Relaxed surfaces of BaCu9Ge4 (I4/mcm)

Miller indices refer to the conventional cell with roughly a = 8.3 Å, c = 11.9 Å. A slab's termination, or an adsorbate's site, needn't be the most stable one. Unless it was free, the lattice is the bulk crystal's, which may come from another functional.

A (001) slab (4 Ba, 36 Cu and 16 Ge atoms), relaxed in RPBE:
56
Lattice="8.4842 0 0 0 8.4842 0 0 0 28.0427" pbc="T T F"
Ba 0 0 8.011
Cu 5.217 0.91 8.934
Cu 0.91 3.267 8.934
Cu 7.574 5.217 8.934
Cu 3.267 7.574 8.934
Ge 2.77 1.603 9.341
Ge 6.881 2.77 9.341
Ge 1.603 5.714 9.341
Ge 5.714 6.881 9.341
Cu 4.242 0 11.046
Cu 6.764 0.501 10.991
Cu 0.501 1.72 10.991
Cu 4.745 2.514 10.952
Cu 2.514 3.74 10.952
Cu 0 4.242 11.046
Cu 5.97 4.745 10.952
Cu 3.74 5.97 10.952
Cu 7.983 6.764 10.991
Cu 1.72 7.983 10.991
Ge 2.711 1.535 12.371
Ge 6.95 2.711 12.371
Ge 1.535 5.773 12.371
Ge 5.773 6.95 12.371
Cu 5.241 0.994 13.169
Cu 0.994 3.243 13.169
Cu 7.49 5.241 13.169
Cu 3.243 7.49 13.169
Ba 0 0 14.023
Ba 4.242 4.242 14.02
Cu 3.248 0.999 14.873
Cu 7.486 3.248 14.873
Cu 0.999 5.236 14.873
Cu 5.236 7.486 14.873
Ge 5.777 1.531 15.672
Ge 1.531 2.708 15.672
Ge 6.953 5.777 15.672
Ge 2.708 6.953 15.672
Cu 4.242 0 16.997
Cu 0 4.242 16.997
Cu 1.728 0.503 17.091
Cu 7.982 1.728 17.091
Cu 3.741 2.522 17.051
Cu 5.963 3.741 17.051
Cu 2.522 4.743 17.051
Cu 4.743 5.963 17.051
Cu 0.503 6.757 17.091
Cu 6.757 7.982 17.091
Ge 5.846 1.472 18.702
Ge 1.472 2.639 18.702
Ge 7.012 5.846 18.702
Ge 2.639 7.012 18.702
Cu 3.332 0.975 19.108
Cu 7.509 3.332 19.108
Cu 0.975 5.152 19.108
Cu 5.152 7.509 19.108
Ba 4.242 4.242 20.032

A (001) slab with H added as an adsorbate (4 Ba, 36 Cu, 16 Ge and 1 H atoms), relaxed in RPBE with the first 37 atoms held:
57
Lattice="8.4842 0 0 0 8.4842 0 0 0 28.0427" pbc="T T F"
Ba 0 0 6.761
Cu 5.217 0.91 7.684
Cu 0.91 3.267 7.684
Cu 7.574 5.217 7.684
Cu 3.267 7.574 7.684
Ge 2.77 1.603 8.091
Ge 6.881 2.77 8.091
Ge 1.603 5.714 8.091
Ge 5.714 6.881 8.091
Cu 6.764 0.501 9.741
Cu 0.501 1.72 9.741
Cu 4.745 2.514 9.702
Cu 2.514 3.74 9.702
Cu 5.97 4.745 9.702
Cu 3.74 5.97 9.702
Cu 7.983 6.764 9.741
Cu 1.72 7.983 9.741
Cu 4.242 0 9.796
Cu 0 4.242 9.796
Ge 2.711 1.535 11.121
Ge 6.95 2.711 11.121
Ge 1.535 5.773 11.121
Ge 5.773 6.95 11.121
Cu 5.241 0.994 11.919
Cu 0.994 3.243 11.919
Cu 7.49 5.241 11.919
Cu 3.243 7.49 11.919
Ba 0 0 12.773
Ba 4.242 4.242 12.77
Cu 3.248 0.999 13.623
Cu 7.486 3.248 13.623
Cu 0.999 5.236 13.623
Cu 5.236 7.486 13.623
Ge 5.777 1.531 14.422
Ge 1.531 2.708 14.422
Ge 6.953 5.777 14.422
Ge 2.708 6.953 14.422
H 0 0 15.781
Cu 4.242 0 15.753
Cu 1.743 0.497 15.849
Cu 7.987 1.743 15.849
Cu 3.731 2.516 15.807
Cu 5.968 3.731 15.807
Cu 0 4.242 15.753
Cu 2.516 4.753 15.807
Cu 4.753 5.968 15.807
Cu 0.497 6.741 15.849
Cu 6.741 7.987 15.849
Ge 5.79 1.496 17.468
Ge 1.496 2.694 17.468
Ge 6.988 5.79 17.468
Ge 2.694 6.988 17.468
Cu 3.302 0.968 17.864
Cu 7.516 3.302 17.864
Cu 0.968 5.182 17.864
Cu 5.182 7.516 17.864
Ba 4.242 4.242 18.8

A (001) slab with H added as an adsorbate (4 Ba, 36 Cu, 16 Ge and 1 H atoms), relaxed in RPBE with the first 37 atoms held:
57
Lattice="8.4842 0 0 0 8.4842 0 0 0 28.0427" pbc="T T F"
Ba 0 0 6.761
Cu 5.217 0.91 7.684
Cu 0.91 3.267 7.684
Cu 7.574 5.217 7.684
Cu 3.267 7.574 7.684
Ge 2.77 1.603 8.091
Ge 6.881 2.77 8.091
Ge 1.603 5.714 8.091
Ge 5.714 6.881 8.091
Cu 6.764 0.501 9.741
Cu 0.501 1.72 9.741
Cu 4.745 2.514 9.702
Cu 2.514 3.74 9.702
Cu 5.97 4.745 9.702
Cu 3.74 5.97 9.702
Cu 7.983 6.764 9.741
Cu 1.72 7.983 9.741
Cu 4.242 0 9.796
Cu 0 4.242 9.796
Ge 2.711 1.535 11.121
Ge 6.95 2.711 11.121
Ge 1.535 5.773 11.121
Ge 5.773 6.95 11.121
Cu 5.241 0.994 11.919
Cu 0.994 3.243 11.919
Cu 7.49 5.241 11.919
Cu 3.243 7.49 11.919
Ba 0 0 12.773
Ba 4.242 4.242 12.77
Cu 3.248 0.999 13.623
Cu 7.486 3.248 13.623
Cu 0.999 5.236 13.623
Cu 5.236 7.486 13.623
Ge 5.777 1.531 14.422
Ge 1.531 2.708 14.422
Ge 6.953 5.777 14.422
Ge 2.708 6.953 14.422
Cu 4.23 8.473 15.74
Cu 1.728 0.519 15.84
Cu 3.746 2.528 15.78
Cu 8.473 4.227 15.835
Cu 2.533 4.737 15.794
Cu 4.749 5.955 15.794
Cu 0.52 6.769 15.81
Cu 6.764 7.998 15.78
Cu 7.984 1.76 15.934
Cu 5.992 3.732 15.853
Ge 5.838 1.476 17.365
Ge 1.507 2.673 17.447
Ge 7.051 5.9 17.367
Ge 2.708 7.023 17.463
Cu 3.343 0.993 17.846
Cu 1.046 5.221 17.848
Cu 5.193 7.523 17.831
Cu 7.533 3.373 18.073
Ba 4.401 4.213 18.862
H 6.878 3.46 19.511

A (001) slab with OH added as an adsorbate (4 Ba, 36 Cu, 16 Ge, 1 H and 1 O atoms), relaxed in RPBE with the first 37 atoms held:
58
Lattice="8.4842 0 0 0 8.4842 0 0 0 28.0427" pbc="T T F"
Ba 0 0 6.761
Cu 5.217 0.91 7.684
Cu 0.91 3.267 7.684
Cu 7.574 5.217 7.684
Cu 3.267 7.574 7.684
Ge 2.77 1.603 8.091
Ge 6.881 2.77 8.091
Ge 1.603 5.714 8.091
Ge 5.714 6.881 8.091
Cu 6.764 0.501 9.741
Cu 0.501 1.72 9.741
Cu 4.745 2.514 9.702
Cu 2.514 3.74 9.702
Cu 5.97 4.745 9.702
Cu 3.74 5.97 9.702
Cu 7.983 6.764 9.741
Cu 1.72 7.983 9.741
Cu 4.242 0 9.796
Cu 0 4.242 9.796
Ge 2.711 1.535 11.121
Ge 6.95 2.711 11.121
Ge 1.535 5.773 11.121
Ge 5.773 6.95 11.121
Cu 5.241 0.994 11.919
Cu 0.994 3.243 11.919
Cu 7.49 5.241 11.919
Cu 3.243 7.49 11.919
Ba 0 0 12.773
Ba 4.242 4.242 12.77
Cu 3.248 0.999 13.623
Cu 7.486 3.248 13.623
Cu 0.999 5.236 13.623
Cu 5.236 7.486 13.623
Ge 5.777 1.531 14.422
Ge 1.531 2.708 14.422
Ge 6.953 5.777 14.422
Ge 2.708 6.953 14.422
Cu 8.471 4.256 15.741
Cu 4.23 0.014 15.829
Cu 7.999 1.719 15.77
Cu 5.949 3.735 15.805
Cu 2.528 4.733 15.79
Cu 4.737 5.956 15.797
Cu 0.52 6.759 15.838
Cu 6.772 7.96 15.796
Cu 1.758 0.495 15.927
Cu 3.734 2.49 15.866
Ge 1.46 2.662 17.33
Ge 5.932 1.418 17.358
Ge 2.684 6.956 17.443
Ge 7.006 5.781 17.456
Cu 7.515 3.297 17.833
Cu 0.977 5.155 17.85
Cu 5.221 7.451 17.847
Cu 3.335 0.921 18.052
Ba 4.195 4.051 18.988
O 3.585 1.796 19.87
H 3.993 1.136 20.45

A (001) slab with OH added as an adsorbate (4 Ba, 36 Cu, 16 Ge, 1 H and 1 O atoms), relaxed in RPBE with the first 37 atoms held:
58
Lattice="8.4842 0 0 0 8.4842 0 0 0 28.0427" pbc="T T F"
Ba 0 0 6.761
Cu 5.217 0.91 7.684
Cu 0.91 3.267 7.684
Cu 7.574 5.217 7.684
Cu 3.267 7.574 7.684
Ge 2.77 1.603 8.091
Ge 6.881 2.77 8.091
Ge 1.603 5.714 8.091
Ge 5.714 6.881 8.091
Cu 6.764 0.501 9.741
Cu 0.501 1.72 9.741
Cu 4.745 2.514 9.702
Cu 2.514 3.74 9.702
Cu 5.97 4.745 9.702
Cu 3.74 5.97 9.702
Cu 7.983 6.764 9.741
Cu 1.72 7.983 9.741
Cu 4.242 0 9.796
Cu 0 4.242 9.796
Ge 2.711 1.535 11.121
Ge 6.95 2.711 11.121
Ge 1.535 5.773 11.121
Ge 5.773 6.95 11.121
Cu 5.241 0.994 11.919
Cu 0.994 3.243 11.919
Cu 7.49 5.241 11.919
Cu 3.243 7.49 11.919
Ba 0 0 12.773
Ba 4.242 4.242 12.77
Cu 3.248 0.999 13.623
Cu 7.486 3.248 13.623
Cu 0.999 5.236 13.623
Cu 5.236 7.486 13.623
Ge 5.777 1.531 14.422
Ge 1.531 2.708 14.422
Ge 6.953 5.777 14.422
Ge 2.708 6.953 14.422
Cu 4.242 0 15.743
Cu 0 4.242 15.743
Cu 1.722 0.498 15.826
Cu 7.986 1.722 15.826
Cu 3.742 2.523 15.813
Cu 5.961 3.742 15.813
Cu 2.523 4.742 15.813
Cu 4.742 5.96 15.813
Cu 0.498 6.761 15.826
Cu 6.762 7.986 15.827
Ge 5.817 1.507 17.421
Ge 1.508 2.666 17.421
Ge 6.975 5.816 17.422
Ge 2.667 6.975 17.422
Cu 3.309 0.956 17.839
Cu 7.527 3.309 17.839
Cu 0.957 5.174 17.839
Cu 5.175 7.526 17.839
Ba 4.242 4.236 19.445
O 4.237 4.199 21.674
H 4.234 4.184 22.641
